Relaxed structures: P63/mmc AuSn(0001) on Pm-3m LaCd(110)

5 cells of AuSn(0001) on 4 of LaCd(110), with [1-100] along [001]; the film is strained by +4.0% and +1.9% in the plane and −1.7% along its normal. The learned potential PET-MAD placed the film on the substrate, for up to three pairs of terminations. DFT then relaxed up to 6 Å on each side of the interface, with the rest of the substrate held and the rest of the film rigid, and the same atoms of each slab alone.

The interface (25 Au, 20 Cd, 20 La and 25 Sn atoms), relaxed in r2SCAN+rVV10:
90
Lattice="-7.8105 0 0 -3.9053 -11.0457 0 0 0 38.4" pbc="T T F"
La -7.812 -5.526 6.882
La -3.907 -5.526 6.882
La -3.907 -0.004 6.882
La -0.002 -0.004 6.882
Cd -9.76 -8.285 7.049
Cd -5.855 -8.285 7.049
Cd -5.855 -2.762 7.049
Cd -1.95 -2.762 7.049
Cd -9.76 -11.043 9.532
Cd -5.855 -11.043 9.532
Cd -9.76 -5.52 9.532
Cd -5.855 -5.52 9.532
La -7.813 -8.286 9.724
La -3.908 -8.286 9.724
La -7.813 -2.763 9.724
La -3.908 -2.763 9.724
Cd -9.763 -8.284 12.403
Cd -5.858 -8.284 12.403
La -7.811 -5.523 12.403
La -3.905 -5.523 12.403
Cd -5.858 -2.761 12.403
Cd -1.953 -2.761 12.403
La -3.905 0 12.403
La 0 0 12.403
La -3.871 -8.483 15.038
La -7.782 -8.088 15.042
La -4.011 -2.764 15.02
La -7.826 -2.746 15.247
Cd -6.171 -11.014 15.449
Cd -9.322 -10.935 15.515
Cd -5.437 -5.638 15.503
Cd -2.281 -5.552 15.467
Cd -9.717 -8.34 17.574
Cd -5.802 -8.231 17.569
Cd -2.364 -2.773 17.629
La -7.716 -5.381 17.813
La -7.711 -0.136 17.802
Cd -5.504 -2.768 17.863
La -7.588 -10.918 18.723
La -3.698 -5.66 18.733
Au -8.056 -2.742 19.271
Au -3.891 -8.714 19.514
Au -7.79 -7.86 19.5
Au -6.111 -4.407 20.438
Sn -3.806 -2.746 20.531
Au -6.107 -1.058 20.452
Sn -9.042 -5.062 20.925
Sn -1.223 -0.387 20.915
Sn -9.42 -9.411 21.079
Sn -5.52 -7.098 21.059
Au -3.775 -0.433 22.132
Au -3.793 -5.023 22.151
Au -7.973 -2.723 22.181
Au -4.053 -9.28 22.287
Au -7.952 -7.227 22.277
Sn -2.602 -7.14 23.645
Sn -6.47 -4.909 23.603
Sn -2.597 -2.737 23.637
Sn -6.46 -0.563 23.619
Sn -6.512 -9.378 23.658
Au -3.909 -9.367 24.977
Au -7.815 -7.157 24.977
Au -3.909 -4.948 24.977
Au -7.815 -2.739 24.977
Au -3.909 -0.53 24.977
Sn -9.134 -9.367 26.349
Sn -5.228 -7.158 26.349
Sn -9.134 -4.949 26.349
Sn -5.228 -2.74 26.349
Sn -1.323 -0.531 26.349
Au -3.907 -9.366 27.735
Au -7.812 -7.157 27.735
Au -3.907 -4.948 27.735
Au -7.812 -2.739 27.735
Au -3.907 -0.529 27.735
Sn -6.49 -9.362 29.107
Sn -2.585 -7.153 29.107
Sn -6.49 -4.944 29.107
Sn -2.585 -2.735 29.107
Sn -6.49 -0.525 29.107
Au -3.907 -9.357 30.56
Au -7.813 -7.147 30.56
Au -3.907 -4.938 30.56
Au -7.812 -2.729 30.56
Au -3.907 -0.52 30.56
Sn -9.139 -9.358 31.575
Sn -5.233 -7.148 31.575
Sn -9.139 -4.939 31.575
Sn -5.233 -2.73 31.575
Sn -1.328 -0.521 31.575

The strained slab of P63/mmc AuSn(0001) alone (25 Au and 25 Sn atoms), relaxed in r2SCAN+rVV10:
50
Lattice="-7.8105 0 0 -3.9053 -11.0457 0 0 0 25.6" pbc="T T F"
Sn -6.574 -9.349 7.092
Sn -2.653 -7.058 7.123
Sn -2.668 -2.639 7.075
Sn -6.536 -4.899 7.159
Sn -6.464 -0.455 7.222
Au -5.251 -7.164 7.948
Au -9.151 -4.831 7.936
Au -1.298 -0.481 7.931
Au -9.12 -9.231 8.058
Au -5.2 -2.727 8.078
Au -3.922 -9.345 9.105
Au -7.804 -7.005 9.112
Au -3.886 -5.006 9.104
Au -7.828 -2.674 9.107
Au -3.873 -0.462 9.098
Sn -6.476 -9.336 10.536
Sn -2.559 -7.163 10.547
Sn -2.576 -2.73 10.53
Sn -6.461 -4.908 10.553
Sn -6.469 -0.516 10.563
Au -3.91 -9.366 11.885
Au -7.815 -7.157 11.885
Au -3.909 -4.948 11.885
Au -7.815 -2.739 11.885
Au -3.91 -0.529 11.885
Sn -9.134 -9.367 13.258
Sn -5.229 -7.157 13.258
Sn -9.134 -4.948 13.258
Sn -5.229 -2.739 13.258
Sn -1.323 -0.53 13.258
Au -3.907 -9.366 14.644
Au -7.812 -7.156 14.644
Au -3.907 -4.947 14.644
Au -7.812 -2.738 14.644
Au -3.907 -0.529 14.644
Sn -6.491 -9.361 16.015
Sn -2.585 -7.152 16.015
Sn -6.491 -4.943 16.015
Sn -2.585 -2.734 16.015
Sn -6.491 -0.525 16.015
Au -3.908 -9.356 17.468
Au -7.813 -7.147 17.468
Au -3.908 -4.938 17.468
Au -7.813 -2.729 17.468
Au -3.908 -0.519 17.468
Sn -9.139 -9.357 18.483
Sn -5.234 -7.148 18.483
Sn -9.139 -4.939 18.483
Sn -5.234 -2.729 18.483
Sn -1.328 -0.52 18.483

The interface (25 Au, 20 Cd, 20 La and 25 Sn atoms), relaxed in r2SCAN+rVV10:
90
Lattice="-7.8105 0 0 -3.9053 -11.0457 0 0 0 38.4" pbc="T T F"
La -7.812 -5.526 6.513
La -3.907 -5.526 6.513
La -3.907 -0.004 6.513
La -0.002 -0.004 6.513
Cd -9.76 -8.285 6.681
Cd -5.855 -8.285 6.681
Cd -5.855 -2.762 6.681
Cd -1.95 -2.762 6.681
Cd -9.76 -11.043 9.164
Cd -5.855 -11.043 9.164
Cd -9.76 -5.52 9.164
Cd -5.855 -5.52 9.164
La -7.813 -8.286 9.355
La -3.908 -8.286 9.355
La -7.813 -2.763 9.355
La -3.908 -2.763 9.355
Cd -9.763 -8.284 12.035
Cd -5.858 -8.284 12.035
La -7.811 -5.523 12.035
La -3.905 -5.523 12.035
Cd -5.858 -2.761 12.035
Cd -1.953 -2.761 12.035
La -3.905 0 12.035
La 0 0 12.035
La -3.795 -8.313 14.633
La -3.911 -2.778 14.657
La -7.818 -2.74 14.698
La -7.971 -8.281 14.807
Cd -6.083 -10.994 15.114
Cd -6.063 -5.573 15.07
Cd -9.644 -5.468 15.15
Cd -5.704 -0.068 15.217
Cd -5.694 -8.278 17.035
Cd -2.07 -2.776 17.222
Cd -5.85 -2.675 17.227
Cd -10.119 -8.28 17.529
La -4.096 -5.469 17.734
La -0.189 -0.069 17.769
La -7.755 -10.73 18.296
La -7.761 -5.755 18.253
Sn -5.811 -8.258 19.828
Sn -6.109 -3.553 19.961
Sn -2.231 -1.936 19.975
Sn -2.319 -6.295 20.233
Sn -10.148 -10.199 20.25
Au -4.937 -10.637 20.891
Au -8.329 -8.255 20.871
Au -4.921 -5.899 20.888
Au -8.653 -4.032 20.97
Au -4.778 -1.445 20.973
Sn -7.315 -10.478 22.426
Sn -7.301 -6.073 22.436
Sn -3.415 -3.834 22.407
Sn -7.334 -1.675 22.423
Sn -3.362 -8.274 22.545
Au -4.734 -10.482 23.736
Au -8.559 -8.27 23.746
Au -4.728 -6.049 23.733
Au -8.598 -3.856 23.776
Au -4.693 -1.653 23.771
Sn -9.933 -10.482 25.139
Sn -6.027 -8.273 25.139
Sn -9.933 -6.064 25.139
Sn -6.027 -3.854 25.139
Sn -2.122 -1.645 25.139
Au -4.708 -10.481 26.513
Au -8.614 -8.272 26.513
Au -4.708 -6.063 26.513
Au -8.614 -3.854 26.513
Au -4.708 -1.645 26.513
Sn -7.287 -10.476 27.94
Sn -3.381 -8.267 27.94
Sn -7.287 -6.058 27.94
Sn -3.381 -3.848 27.94
Sn -7.287 -1.639 27.94
Au -4.708 -10.471 29.253
Au -8.614 -8.262 29.253
Au -4.708 -6.053 29.253
Au -8.614 -3.844 29.253
Au -4.708 -1.635 29.253
Sn -9.939 -10.488 30.902
Sn -6.034 -8.279 30.902
Sn -9.939 -6.07 30.902
Sn -6.034 -3.861 30.902
Sn -2.129 -1.651 30.902
Au -4.71 -10.493 31.991
Au -8.615 -8.284 31.991
Au -4.71 -6.075 31.991
Au -8.615 -3.866 31.991
Au -4.71 -1.657 31.991

The strained slab of P63/mmc AuSn(0001) alone (25 Au and 25 Sn atoms), relaxed in r2SCAN+rVV10:
50
Lattice="-7.8105 0 0 -3.9053 -11.0457 0 0 0 25.6" pbc="T T F"
Sn -9.918 -10.394 6.713
Sn -6.013 -8.184 6.713
Sn -9.919 -5.975 6.713
Sn -6.013 -3.766 6.713
Sn -2.108 -1.557 6.713
Au -4.705 -10.401 7.813
Au -8.61 -8.192 7.813
Au -4.705 -5.982 7.813
Au -8.61 -3.773 7.813
Au -4.705 -1.564 7.813
Sn -7.301 -10.422 9.225
Sn -3.395 -8.213 9.225
Sn -7.301 -6.003 9.225
Sn -3.395 -3.794 9.225
Sn -7.301 -1.585 9.225
Au -4.753 -10.451 10.621
Au -8.658 -8.242 10.621
Au -4.753 -6.032 10.621
Au -8.658 -3.823 10.621
Au -4.753 -1.614 10.621
Sn -9.984 -10.481 11.985
Sn -6.079 -8.272 11.985
Sn -2.174 -6.062 11.985
Sn -6.079 -3.853 11.985
Sn -2.174 -1.644 11.985
Au -4.76 -10.48 13.359
Au -8.665 -8.271 13.359
Au -4.76 -6.062 13.359
Au -8.665 -3.853 13.359
Au -4.76 -1.644 13.359
Sn -7.338 -10.475 14.786
Sn -3.433 -8.265 14.786
Sn -7.338 -6.056 14.786
Sn -3.433 -3.847 14.786
Sn -7.338 -1.638 14.786
Au -4.76 -10.47 16.099
Au -8.665 -8.261 16.099
Au -4.76 -6.052 16.099
Au -8.665 -3.842 16.099
Au -4.76 -1.633 16.099
Sn -9.991 -10.487 17.748
Sn -6.086 -8.278 17.748
Sn -2.18 -6.068 17.748
Sn -6.086 -3.859 17.748
Sn -2.18 -1.65 17.748
Au -4.761 -10.492 18.837
Au -8.667 -8.283 18.837
Au -4.761 -6.074 18.837
Au -8.666 -3.865 18.837
Au -4.761 -1.656 18.837
